Relaxed structures: Pm-3m TmAu(100) on Fm-3m Cu(100)

1 cell of TmAu(100) on 2 of Cu(100), with [001] along [001]; the film is strained by +1.7% and +1.7% in the plane and −1.9% along its normal. The learned potential PET-MAD placed the film on the substrate, for up to three pairs of terminations. DFT then relaxed up to 6 Å on each side of the interface, with the rest of the substrate held and the rest of the film rigid, and the same atoms of each slab alone.

The interface (4 Au, 14 Cu and 4 Tm atoms), relaxed in r2SCAN+rVV10:
22
Lattice="2.5239 2.5239 0 -2.5239 2.5239 0 0 0 38.4" pbc="T T F"
Cu 0 2.523 6.665
Cu 0 5.047 6.665
Cu -1.263 3.784 8.383
Cu 1.261 3.784 8.383
Cu 0.001 0.001 10.16
Cu 0.001 2.525 10.16
Cu -1.262 1.262 11.914
Cu 1.262 1.262 11.914
Cu -2.523 2.524 13.682
Cu 0.001 2.524 13.682
Cu -1.26 1.263 15.455
Cu -1.26 3.786 15.457
Cu -2.522 2.524 17.241
Cu 0.003 2.526 17.241
Tm -1.248 1.267 19.497
Au -1.247 3.791 21.286
Tm -1.246 1.267 22.956
Au -1.245 3.792 24.689
Tm -1.245 1.268 26.411
Au -1.247 3.795 28.166
Tm -1.25 1.264 30.008
Au -1.253 3.789 31.556

The strained slab of Pm-3m TmAu(100) alone (4 Au and 4 Tm atoms), relaxed in r2SCAN+rVV10:
8
Lattice="2.5239 2.5239 0 -2.5239 2.5239 0 0 0 25.6" pbc="T T F"
Tm -1.24 1.274 6.934
Au -1.24 3.798 8.352
Tm -1.24 1.276 10.285
Au -1.241 3.8 12.004
Tm -1.241 1.276 13.725
Au -1.242 3.804 15.48
Tm -1.245 1.272 17.322
Au -1.248 3.797 18.871

The interface (4 Au, 14 Cu and 4 Tm atoms), relaxed in r2SCAN+rVV10:
22
Lattice="2.5239 2.5239 0 -2.5239 2.5239 0 0 0 38.4" pbc="T T F"
Cu 0 2.523 6.957
Cu 0 5.047 6.957
Cu -1.263 3.784 8.675
Cu 1.261 3.784 8.675
Cu 0.001 0.001 10.453
Cu 0.001 2.525 10.453
Cu -1.262 1.262 12.207
Cu 1.262 1.262 12.207
Cu 0 0 13.97
Cu 0 2.524 13.97
Cu -1.262 1.263 15.732
Cu 1.262 1.262 15.743
Cu -0.001 0.001 17.506
Cu -0.001 2.524 17.506
Au -1.263 1.263 19.429
Tm 1.261 1.263 20.803
Au 1.26 3.785 22.593
Tm 1.261 1.262 24.301
Au 1.261 3.786 26.023
Tm -1.261 3.785 27.811
Au 1.259 3.785 29.721
Tm -1.261 3.785 31.312

The strained slab of Pm-3m TmAu(100) alone (4 Au and 4 Tm atoms), relaxed in r2SCAN+rVV10:
8
Lattice="2.5239 2.5239 0 -2.5239 2.5239 0 0 0 25.6" pbc="T T F"
Au 1.261 3.785 6.915
Tm 1.261 1.261 8.337
Au 1.261 3.786 10.207
Tm 1.262 1.262 11.866
Au 1.262 3.785 13.588
Tm -1.261 3.784 15.376
Au 1.26 3.785 17.286
Tm -1.261 3.785 18.877
